Relaxed structures from a DFT study of these cases:
- the reaction La* + F* + CH3OH(g) → La(OCH3)* + HF(g) at a top La atom (originally bonded to 9 F) on LaF3(0001)
- the reaction La(OCH3)* + 2 F* → La vacancy + LaF2(OCH3)(g) at a top La atom (originally bonded to 9 F) on LaF3(0001)
- the reaction La* + 3 F* → La vacancy + LaF3(g) at a top La atom (originally bonded to 9 F) on LaF3(0001)
- the reaction La* + 3 F* + CH3OH(g) → La vacancy + LaF2(OCH3)(g) + HF(g) at a top La atom (originally bonded to 9 F) on LaF3(0001)
- the etch reaction LaF3(s) + CH3OH(g) → LaF2(OCH3)(g) + HF(g) of bulk LaF3 (P-3c1)
- the reaction La* + F* + Si(CH3)3(OCH3)(g) → La(OCH3)* + SiF(CH3)3(g) at a top La atom (originally bonded to 9 F) on LaF3(0001)
- the reaction La* + 3 F* + Si(CH3)3(OCH3)(g) → La vacancy + LaF2(OCH3)(g) + SiF(CH3)3(g) at a top La atom (originally bonded to 9 F) on LaF3(0001)
- a top La atom (originally bonded to 9 F) carrying 1 OCH3 (the surface has 1 F fewer) on LaF3(0001)

They can include metastable forms and reference structures, such as a clean host or a free molecule. Learned potentials proposed many of the starting structures, and made any amorphous part.

A slab (1 C, 80 F, 3 H, 27 La and 1 O atoms), relaxed in r2SCAN+rVV10 with the first 24 atoms held:
112
Lattice="12.3864 0 0 6.1932 10.727 0 0 0 30" pbc="T T F"
F 9.851 0.834 6.003
F 6.738 0.966 6.004
F 1.99 1.778 6.003
F 3.66 4.408 6.004
F 12.938 4.535 6
F 8.18 5.353 6.004
F 9.845 7.982 6
F 6.738 8.114 6.003
F 14.376 8.937 6
F 10.323 3.577 6.57
F 16.513 7.152 6.57
F 10.322 10.725 6.57
F 0 0 7.025
F 6.193 3.575 7.03
F 12.386 7.151 7.018
La 8.314 2.275 7.205
La 4.007 2.389 7.205
La 12.455 2.486 7.204
La 14.505 5.848 7.205
La 10.198 5.968 7.205
La 6.259 6.062 7.205
La 8.312 9.424 7.204
La 16.392 9.543 7.204
La 12.455 9.638 7.205
F 8.262 0.002 8
F 2.063 3.571 8.001
F 8.254 7.155 8.001
F 2.268 0.891 8.418
F 5.84 1.176 8.408
F 10.479 1.521 8.42
F 8.451 4.467 8.411
F 12.029 4.742 8.419
F 4.291 5.084 8.407
F 14.65 8.045 8.418
F 5.829 8.317 8.419
F 10.482 8.663 8.419
F 8.151 2.118 9.616
F 12.67 2.393 9.613
F 3.955 2.611 9.606
F 14.349 5.673 9.601
F 6.477 5.995 9.609
F 10.126 6.188 9.603
F 8.124 9.285 9.611
F 12.689 9.592 9.599
F 16.358 9.778 9.614
F 10.321 3.587 10.429
F 16.505 7.146 10.418
F 10.333 10.718 10.415
F 6.192 3.575 10.74
F 12.388 7.151 10.679
La 6.205 1.15 10.825
La 2.108 1.206 10.843
La 10.284 1.222 10.848
La 12.403 4.729 10.842
La 4.086 4.777 10.825
La 8.285 4.797 10.833
La 6.188 8.295 10.841
La 10.284 8.347 10.841
La 14.478 8.375 10.84
F -0.001 -0.001 10.853
F 8.272 0.002 11.298
F 2.056 3.558 11.28
F 8.252 7.166 11.275
F 4.291 2.147 12.064
F 12.092 2.398 12.081
F 8.365 2.646 12.094
F 10.522 5.775 12.064
F 5.909 5.932 12.076
F 14.515 6.216 12.06
F 16.657 9.271 12.077
F 12.138 9.464 12.054
F 8.421 9.779 12.076
F 6.607 1.055 13.223
F 3.768 4.454 13.201
F 8.175 5.265 13.206
F 10.141 0.896 13.294
F 1.901 1.482 13.3
F 12.715 4.719 13.296
F 10.129 8.081 13.299
F 6.549 8.33 13.292
F 14.335 8.639 13.287
F 4.171 0.042 13.661
F 10.253 3.581 13.689
F 4.159 7.094 13.675
F 6.197 3.603 14.292
La 4.07 2.339 14.464
La 8.311 2.319 14.506
La 12.255 2.486 14.478
La 10.253 5.852 14.464
La 14.58 5.941 14.462
La 6.206 6.056 14.483
La 16.502 9.37 14.474
La 8.424 9.596 14.475
La 12.349 9.646 14.452
F 0.014 0.002 14.746
F 12.391 7.14 14.671
F 14.395 3.56 15.137
F 14.518 10.643 15.138
F 8.304 7.218 15.152
F 8.507 4.45 15.604
F 4.276 5.162 15.598
F 2.662 0.836 15.731
O 5.87 1.147 15.669
F 10.348 1.825 15.719
F 11.75 4.517 15.706
F 14.992 7.902 15.699
F 5.638 8.052 15.715
F 10.446 9.046 15.712
C 5.797 0.837 17.049
H 12.59 10.669 17.292
H 4.767 0.63 17.363
H 6.196 1.651 17.667

A slab (1 C, 80 F, 3 H, 27 La and 1 O atoms), relaxed in r2SCAN+rVV10 with the first 24 atoms held:
112
Lattice="12.3864 0 0 6.1932 10.727 0 0 0 30" pbc="T T F"
F 9.851 0.834 6.003
F 6.738 0.966 6.004
F 1.99 1.778 6.003
F 3.66 4.408 6.004
F 12.938 4.535 6
F 8.18 5.353 6.004
F 9.845 7.982 6
F 6.738 8.114 6.003
F 14.376 8.937 6
F 10.323 3.577 6.57
F 16.513 7.152 6.57
F 10.322 10.725 6.57
F 0 0 7.025
F 6.193 3.575 7.03
F 12.386 7.151 7.018
La 8.314 2.275 7.205
La 4.007 2.389 7.205
La 12.455 2.486 7.204
La 14.505 5.848 7.205
La 10.198 5.968 7.205
La 6.259 6.062 7.205
La 8.312 9.424 7.204
La 16.392 9.543 7.204
La 12.455 9.638 7.205
F 8.263 0.001 8.004
F 2.063 3.569 8.002
F 8.255 7.156 8.003
F 2.274 0.892 8.418
F 5.837 1.172 8.409
F 10.478 1.523 8.417
F 8.453 4.47 8.405
F 12.028 4.739 8.418
F 4.289 5.081 8.407
F 14.652 8.047 8.42
F 5.83 8.313 8.417
F 10.475 8.668 8.42
F 8.143 2.125 9.609
F 12.672 2.38 9.616
F 3.957 2.61 9.615
F 14.344 5.67 9.598
F 6.474 5.991 9.605
F 10.128 6.193 9.601
F 8.11 9.297 9.615
F 12.683 9.585 9.601
F 16.383 9.782 9.613
F 10.321 3.59 10.41
F 16.5 7.145 10.407
F 10.334 10.721 10.42
F 12.386 7.149 10.693
La 2.111 1.205 10.847
La 6.204 1.151 10.831
La 10.284 1.226 10.842
F 6.193 3.577 10.756
La 12.399 4.727 10.843
La 4.085 4.778 10.824
La 8.288 4.801 10.824
La 6.177 8.299 10.843
La 10.28 8.35 10.843
La 14.475 8.373 10.843
F 12.385 0.002 10.905
F 2.056 3.559 11.294
F 8.244 7.172 11.275
F 14.47 10.725 11.27
F 4.296 2.154 12.093
F 12.076 2.419 12.08
F 8.384 2.642 12.079
F 10.507 5.773 12.058
F 5.906 5.946 12.067
F 14.519 6.207 12.051
F 16.627 9.255 12.079
F 12.127 9.462 12.06
F 8.438 9.777 12.082
F 6.672 1.007 13.197
F 3.793 4.475 13.214
F 8.171 5.251 13.192
F 10.15 0.888 13.295
F 1.884 1.483 13.294
F 12.69 4.736 13.293
F 10.136 8.086 13.299
F 6.521 8.357 13.302
F 14.311 8.623 13.304
F 4.173 0.064 13.692
F 10.243 3.581 13.686
F 4.15 7.087 13.667
F 6.211 3.56 14.251
La 8.321 2.319 14.484
La 4.045 2.378 14.502
La 12.237 2.475 14.477
La 10.242 5.857 14.461
La 14.568 5.937 14.451
La 6.194 6.028 14.466
La 16.493 9.354 14.479
La 8.414 9.608 14.478
La 12.327 9.647 14.46
F 12.374 7.153 14.696
F 6.187 10.714 14.781
F 14.334 3.559 15.131
F 8.282 7.218 15.13
F 14.489 10.644 15.144
F 5.817 1.159 15.59
F 8.478 4.454 15.589
F 2.609 0.861 15.721
F 10.332 1.823 15.721
F 11.718 4.512 15.705
O 4.254 5.048 15.66
F 15.012 7.879 15.717
F 5.593 7.991 15.735
F 10.423 9.038 15.711
C 4.016 5.258 17.039
H 15.321 5.303 17.263
H 4.451 6.203 17.387
H 4.421 4.44 17.648

A slab (1 C, 80 F, 3 H, 27 La and 1 O atoms), relaxed in r2SCAN+rVV10 with the first 24 atoms held:
112
Lattice="12.3864 0 0 6.1932 10.727 0 0 0 30" pbc="T T F"
F 9.851 0.834 6.003
F 6.738 0.966 6.004
F 1.99 1.778 6.003
F 3.66 4.408 6.004
F 12.938 4.535 6
F 8.18 5.353 6.004
F 9.845 7.982 6
F 6.738 8.114 6.003
F 14.376 8.937 6
F 10.323 3.577 6.57
F 16.513 7.152 6.57
F 10.322 10.725 6.57
F 0 0 7.025
F 6.193 3.575 7.03
F 12.386 7.151 7.018
La 8.314 2.275 7.205
La 4.007 2.389 7.205
La 12.455 2.486 7.204
La 14.505 5.848 7.205
La 10.198 5.968 7.205
La 6.259 6.062 7.205
La 8.312 9.424 7.204
La 16.392 9.543 7.204
La 12.455 9.638 7.205
F 8.266 -0.001 8.005
F 2.06 3.568 8.002
F 8.254 7.159 8.004
F 2.277 0.893 8.418
F 5.84 1.177 8.406
F 10.477 1.526 8.418
F 8.447 4.471 8.402
F 12.026 4.734 8.422
F 4.29 5.077 8.404
F 14.657 8.048 8.424
F 5.828 8.31 8.416
F 10.472 8.672 8.422
F 8.151 2.127 9.607
F 12.663 2.363 9.623
F 3.952 2.604 9.613
F 14.355 5.66 9.595
F 6.469 5.998 9.603
F 10.116 6.188 9.595
F 8.099 9.315 9.621
F 12.685 9.597 9.597
F 16.404 9.782 9.618
F 10.319 3.6 10.42
F 16.492 7.138 10.418
F 10.346 10.718 10.427
F 12.387 7.148 10.623
F 6.191 3.577 10.706
La 2.119 1.198 10.85
La 6.211 1.158 10.824
La 10.289 1.235 10.846
La 12.403 4.732 10.844
La 4.086 4.77 10.818
La 8.279 4.803 10.816
La 6.167 8.299 10.844
La 10.284 8.343 10.842
La 14.468 8.374 10.843
F 12.386 0.003 10.955
F 2.049 3.55 11.281
F 8.241 7.183 11.254
F 14.481 10.723 11.252
F 14.473 6.21 12.048
F 4.303 2.158 12.089
F 12.059 2.442 12.092
F 8.369 2.647 12.079
F 10.535 5.814 12.052
F 5.908 5.931 12.067
F 16.617 9.237 12.088
F 12.152 9.414 12.056
F 8.469 9.782 12.092
F 6.715 0.941 13.168
F 3.713 4.466 13.189
F 8.206 5.327 13.159
F 10.153 0.886 13.306
F 1.875 1.474 13.305
F 12.657 4.746 13.314
F 10.157 8.109 13.317
F 6.527 8.365 13.305
F 14.325 8.592 13.325
F 4.206 0.09 13.71
F 10.197 3.593 13.707
F 4.161 7.054 13.68
F 6.206 3.561 14.043
La 14.561 5.936 14.443
La 8.271 2.294 14.493
La 4.046 2.422 14.504
La 12.2 2.478 14.483
La 10.242 5.87 14.451
La 6.242 6.007 14.472
La 16.51 9.327 14.483
La 8.431 9.639 14.482
La 12.339 9.637 14.453
F 12.376 7.153 14.703
F 18.573 10.72 14.806
F 14.299 3.569 15.141
F 8.312 7.249 15.14
F 14.496 10.608 15.154
F 8.31 4.491 15.545
F 5.926 1.286 15.552
O 4.304 4.939 15.609
F 2.649 0.883 15.734
F 10.291 1.845 15.732
F 11.665 4.508 15.726
F 15.038 7.838 15.741
F 5.604 7.966 15.736
F 10.446 9.082 15.728
C 4.331 5.09 17.016
H 5.322 5.406 17.38
H 3.621 5.856 17.357
H 4.087 4.149 17.529

A slab (1 C, 80 F, 3 H, 27 La and 1 O atoms), relaxed in r2SCAN+rVV10 with the first 24 atoms held:
112
Lattice="12.3864 0 0 6.1932 10.727 0 0 0 30" pbc="T T F"
F 9.851 0.834 6.003
F 6.738 0.966 6.004
F 1.99 1.778 6.003
F 3.66 4.408 6.004
F 12.938 4.535 6
F 8.18 5.353 6.004
F 9.845 7.982 6
F 6.738 8.114 6.003
F 14.376 8.937 6
F 10.323 3.577 6.57
F 16.513 7.152 6.57
F 10.322 10.725 6.57
F 0 0 7.025
F 6.193 3.575 7.03
F 12.386 7.151 7.018
La 8.314 2.275 7.205
La 4.007 2.389 7.205
La 12.455 2.486 7.204
La 14.505 5.848 7.205
La 10.198 5.968 7.205
La 6.259 6.062 7.205
La 8.312 9.424 7.204
La 16.392 9.543 7.204
La 12.455 9.638 7.205
F 8.265 0.001 8.002
F 2.06 3.569 8.003
F 8.254 7.157 8.004
F 2.273 0.892 8.416
F 5.843 1.177 8.405
F 10.476 1.524 8.418
F 8.448 4.469 8.407
F 12.028 4.736 8.421
F 4.291 5.081 8.403
F 14.657 8.047 8.421
F 5.827 8.312 8.418
F 10.477 8.668 8.422
F 8.154 2.121 9.613
F 12.661 2.368 9.618
F 3.956 2.604 9.605
F 14.355 5.669 9.598
F 6.47 5.996 9.609
F 10.121 6.187 9.599
F 8.107 9.305 9.616
F 12.691 9.6 9.597
F 16.382 9.783 9.62
F 10.32 3.597 10.427
F 16.499 7.14 10.421
F 10.341 10.715 10.419
F 12.389 7.153 10.636
F 6.193 3.574 10.716
La 2.113 1.196 10.844
La 6.21 1.152 10.82
La 10.289 1.232 10.849
La 12.405 4.733 10.842
La 4.087 4.772 10.819
La 8.281 4.799 10.825
La 6.178 8.294 10.845
La 10.286 8.344 10.843
La 14.474 8.376 10.844
F 18.578 10.726 10.921
F 8.283 0.001 11.285
F 2.048 3.549 11.261
F 8.247 7.175 11.257
F 4.297 2.15 12.069
F 12.075 2.428 12.088
F 8.367 2.649 12.091
F 10.539 5.803 12.059
F 5.906 5.923 12.081
F 14.482 6.22 12.057
F 16.64 9.239 12.089
F 12.151 9.437 12.052
F 8.448 9.776 12.084
F 6.651 1.004 13.196
F 3.691 4.443 13.169
F 8.202 5.325 13.176
F 10.163 0.892 13.304
F 1.887 1.473 13.307
F 12.689 4.729 13.308
F 10.147 8.098 13.31
F 6.544 8.341 13.304
F 14.338 8.614 13.306
F 4.19 0.068 13.675
F 10.219 3.596 13.704
F 4.169 7.049 13.701
F 6.198 3.588 14.117
La 12.354 9.649 14.449
La 8.282 2.301 14.504
La 4.062 2.384 14.472
La 12.222 2.485 14.48
La 10.253 5.868 14.457
La 14.57 5.932 14.456
La 6.248 6.025 14.493
La 16.518 9.337 14.482
La 8.435 9.623 14.479
F 12.39 7.141 14.683
F 6.204 10.726 14.791
F 14.354 3.566 15.143
F 14.533 10.615 15.144
F 8.324 7.242 15.154
O 5.937 1.216 15.64
F 8.362 4.484 15.562
F 4.322 5.002 15.557
F 2.687 0.859 15.741
F 10.314 1.852 15.733
F 11.706 4.515 15.719
F 15.016 7.863 15.717
F 5.636 8.003 15.73
F 10.456 9.076 15.723
C 5.895 0.89 17.016
H 12.61 10.665 17.222
H 4.866 0.767 17.373
H 6.391 1.652 17.63

A molecule (1 C, 2 F, 3 H, 1 La and 1 O atoms), relaxed in r2SCAN+rVV10:
8
pbc="F F F"
La -1.956 -0.161 0.319
F -2.283 -1.584 1.852
F -2.737 1.754 0.769
O 0.068 -0.096 -0.334
C 1.439 0.001 -0.595
H 1.642 -0.146 -1.662
H 2.001 -0.756 -0.037
H 1.826 0.987 -0.312
